Relaxed point defects in Al4SbAs3 (P-43m)

Each is one defect in a periodic cell, named by the atoms that it adds and removes. Nearby atoms may have rearranged, and its site needn't be the most stable one. Unless it was free, the lattice is the bulk crystal's, which may come from another functional.

One interstitial Sb atom (Al24As18Sb7, charge -3), loosely relaxed in r2SCAN+rVV10:
49
Lattice="-5.7898 -5.7898 5.7898 -5.7898 5.7898 5.7898 -5.7898 0 -11.5796" pbc="T T T"
As -9.363 -3.477 -7.237
Al -7.302 1.482 -7.205
Sb -11.492 -0.068 -5.793
Sb -5.773 0.006 -5.685
As -8.681 2.857 -5.73
Sb -8.076 -3.375 -4.714
Al -10.059 1.493 -4.245
Al -12.989 4.287 -4.229
Al -10.154 -4.583 -3.93
Al -7.144 -1.218 -3.842
As -11.616 -2.989 -2.828
As -2.82 0.056 -2.848
As -11.528 2.844 -2.835
As -5.561 -2.733 -2.664
As -8.729 0.177 -2.67
Al -7.305 -4.219 -1.673
Al -13.031 1.281 -1.717
Al -10.108 -1.552 -1.506
Al -15.778 -1.534 -1.504
Al -7.246 1.631 -1.384
Al -4.034 -1.459 -1.323
Al -10.112 4.082 -1.264
As -8.708 -2.915 -0.088
Sb -17.31 -0.006 -0.02
Sb -11.582 -0.043 0.048
Sb -5.763 0.02 0.027
As -8.624 2.871 0.216
Al -7.525 -1.388 1.385
Al -10.003 -4.228 1.544
Al -4.287 1.581 1.492
Al -13.113 -1.534 1.577
Al -10.14 1.567 1.612
Al -7.216 4.37 1.558
As -6.055 -2.722 2.684
As -2.821 0.126 2.805
As -11.539 -2.856 2.935
As -8.741 0.075 2.951
As -5.78 2.9 2.96
As -14.508 -0.293 3.174
Al -4.408 -1.343 3.912
Al -7.21 -4.21 4.235
Al -10.099 -1.418 4.355
Al -7.292 1.51 4.369
As -8.703 -2.941 5.688
Sb -11.539 0.16 5.859
As -8.61 2.857 5.974
Al -7.192 -1.74 7.148
Al -9.982 1.578 7.637
As -8.552 -0.331 8.498

One interstitial Sb atom (Al24As18Sb7, charge +2, atomic moments summing to 0.4 μB), relaxed in r2SCAN+rVV10:
49
Lattice="-5.7898 -5.7898 5.7898 -5.7898 5.7898 5.7898 -5.7898 0 -11.5796" pbc="T T T"
Al -7.297 1.469 -7.359
As -8.708 -2.826 -5.795
Sb -5.838 0.029 -5.785
As -8.65 2.694 -5.637
Al -10.097 -4.24 -4.265
Al -7.308 -1.472 -4.26
Al -10.113 1.385 -4.138
As -5.812 -2.863 -2.89
As -11.624 -2.847 -2.888
As -2.979 0.04 -2.905
As -5.834 2.887 -2.857
As -11.439 3.068 -2.934
As -8.689 -0.052 -2.808
Al -7.287 -4.24 -1.483
Al -10.09 -1.533 -1.459
Al -4.353 -1.44 -1.518
Al -7.337 1.519 -1.466
Al -12.904 1.762 -1.547
Al -10.019 4.411 -1.459
Sb -14.848 -0.313 -0.757
As -8.719 -2.914 0.025
Sb -11.591 0.028 -0.031
Sb -5.848 0.009 0.013
Sb -0.219 0.081 0.036
As -8.729 2.92 0.014
Al -10.144 -4.259 1.504
Al -7.367 -1.474 1.494
Al -10.126 1.537 1.517
Al -4.322 1.477 1.488
Al -7.385 4.339 1.516
Al -13.059 -1.468 1.569
As -5.974 2.779 2.815
As -5.855 -2.819 2.913
As -8.822 -0.059 2.873
As -2.935 -0.005 2.878
As -14.462 0.075 2.9
Al -7.406 -4.208 4.195
Al -7.468 1.421 4.231
Al -10.159 -1.511 4.323
Al -4.331 -1.458 4.295
Al -5.069 3.414 4.927
As -8.754 2.928 5.728
As -8.732 -2.876 5.816
Sb -11.633 0.003 5.822
Sb -5.829 0.072 5.771
Al -10.213 1.636 7.233
Al -7.296 -1.487 7.261
Al -7.384 4.208 7.322
As -8.45 0.396 8.408

One interstitial Al atom (Al25As18Sb6, charge +3), loosely relaxed in r2SCAN+rVV10:
49
Lattice="-5.7898 -5.7898 5.7898 -5.7898 5.7898 5.7898 -5.7898 0 -11.5796" pbc="T T T"
Al -7.342 1.507 -7.276
Sb -11.579 -0.011 -5.766
Sb -5.772 0.052 -5.814
As -8.72 2.909 -5.789
As -8.703 -2.884 -5.729
Al -10.262 -4.269 -4.265
Al -7.304 -1.343 -4.273
Al -10.101 1.516 -4.298
As -11.657 -2.851 -2.858
As -5.84 -2.889 -2.89
As -2.892 0.014 -2.901
As -8.715 0.065 -2.86
As -11.591 2.917 -2.912
Al -9.996 -1.588 -1.59
Al -13.088 1.496 -1.585
Al -7.273 1.515 -1.476
Al -4.189 -1.435 -1.424
Al -10.144 4.211 -1.433
Al -7.312 -4.268 -1.33
Sb -11.519 -0.041 -0.049
Sb -5.799 -0.01 -0.003
Sb -0.034 -0.012 -0.023
As -8.656 2.92 0.01
As -8.722 -2.852 0.064
Al -10.098 -4.281 1.542
Al -13.081 -1.583 1.499
Al -7.283 -1.472 1.528
Al -1.528 -1.482 1.497
Al -13.04 1.453 1.454
Al -9.976 1.496 1.507
Al -4.304 1.511 1.493
Al -7.274 4.303 1.536
As -11.58 -2.879 2.923
As -5.812 -2.91 2.894
As -8.672 0.005 2.928
As -2.901 0.012 2.887
As -14.496 0.056 2.911
As -5.79 2.892 2.898
Al -4.376 -1.429 4.194
Al -7.317 -4.266 4.308
Al -10.071 -1.492 4.301
Al -7.265 1.507 4.295
Al -4.31 4.293 4.28
As -8.703 -2.886 5.799
Sb -11.562 -0.015 5.815
As -8.671 2.87 5.798
Al -7.337 -1.475 7.281
Al -10.09 1.52 7.296
As -8.719 0.008 8.688

Sb in place of one Al atom (Al47As36Sb13, charge +2), relaxed in r2SCAN+rVV10:
96
Lattice="5.7898 11.5796 5.7898 5.7898 5.7898 -11.5796 -5.7898 11.5796 -5.7898" pbc="T T T"
As 0.012 14.469 -14.462
Al 1.475 15.83 -13.028
As 2.884 8.696 -11.572
Sb 0.005 11.585 -11.571
As -2.885 14.485 -11.57
As 2.917 14.471 -11.559
Sb 0.018 17.384 -11.556
As 2.913 20.278 -11.542
Al 4.25 10.129 -10.117
Al 1.507 13.083 -10.073
Al -1.496 15.871 -10.074
Al 4.291 15.88 -10.055
Al 1.515 18.882 -10.047
Al 4.308 21.682 -10.048
As 2.886 5.799 -8.673
As 0.011 8.695 -8.676
As -2.881 11.589 -8.694
As 2.902 11.589 -8.664
As 0.018 14.49 -8.683
As 5.803 14.488 -8.674
As 2.906 17.377 -8.667
As 0.013 20.271 -8.668
As 5.8 20.269 -8.675
As 2.902 23.169 -8.671
As 5.739 8.783 -8.588
Al 1.509 10.082 -7.289
Al -1.45 13.049 -7.33
Al 4.302 13.101 -7.287
Al 1.523 15.871 -7.28
Al 7.294 15.883 -7.278
Al 4.298 18.884 -7.28
Al 1.516 21.666 -7.281
Al 7.289 21.678 -7.296
Al 4.287 24.664 -7.275
Al 4.251 7.26 -7.243
Al 7.368 10.137 -7.232
Sb 0.009 5.797 -5.785
As -2.881 8.678 -5.779
As 2.898 8.7 -5.773
Sb 0.027 11.594 -5.774
Sb 5.784 11.587 -5.778
As 2.914 14.481 -5.779
As 8.688 14.48 -5.782
As -2.796 14.573 -5.842
Sb 0.013 17.378 -5.797
Sb 5.791 17.374 -5.782
As 2.9 20.265 -5.782
Al 1.509 7.293 -4.284
Al -1.445 10.039 -4.318
Al 4.302 10.08 -4.268
Sb -4.313 13.038 -4.316
Al 1.536 13.092 -4.277
Al 7.299 13.083 -4.274
Al 4.301 15.876 -4.276
Al 1.517 18.874 -4.281
Al 7.282 18.878 -4.284
Al 4.3 21.653 -4.292
Al 10.039 15.833 -4.22
Al -1.439 15.926 -4.214
As 0.009 2.906 -2.907
As -2.882 5.799 -2.884
As 2.918 5.799 -2.89
As 0.023 8.682 -2.874
As 2.915 11.587 -2.885
As 0.041 14.489 -2.878
As 5.799 14.475 -2.891
As -2.874 17.403 -2.877
As 2.91 17.378 -2.889
As 0.009 20.27 -2.892
As -2.774 11.519 -2.778
Al 1.466 4.339 -1.542
Al -1.495 7.3 -1.498
Al 4.296 7.311 -1.49
Al 1.527 10.091 -1.5
Al 4.302 13.094 -1.493
Al 1.534 15.893 -1.482
Al 7.288 15.863 -1.492
Al -1.474 18.892 -1.475
Al 4.307 18.874 -1.506
Al 1.571 21.623 -1.542
Al -1.432 13.16 -1.435
Sb 0.019 5.814 0.016
As 2.908 8.698 0.011
Sb 0.018 11.565 0.017
Sb 5.8 11.585 0.001
As 2.907 14.479 0.009
Sb 0.014 17.373 0.013
Al 1.517 7.323 1.514
Al 4.304 10.093 1.502
Al 1.508 13.103 1.506
Al 7.299 13.089 1.491
Al 4.286 15.887 1.497
Al 1.513 18.869 1.511
As 2.898 11.58 2.897
Al 4.245 13.156 4.244
Sb 5.66 11.458 5.66
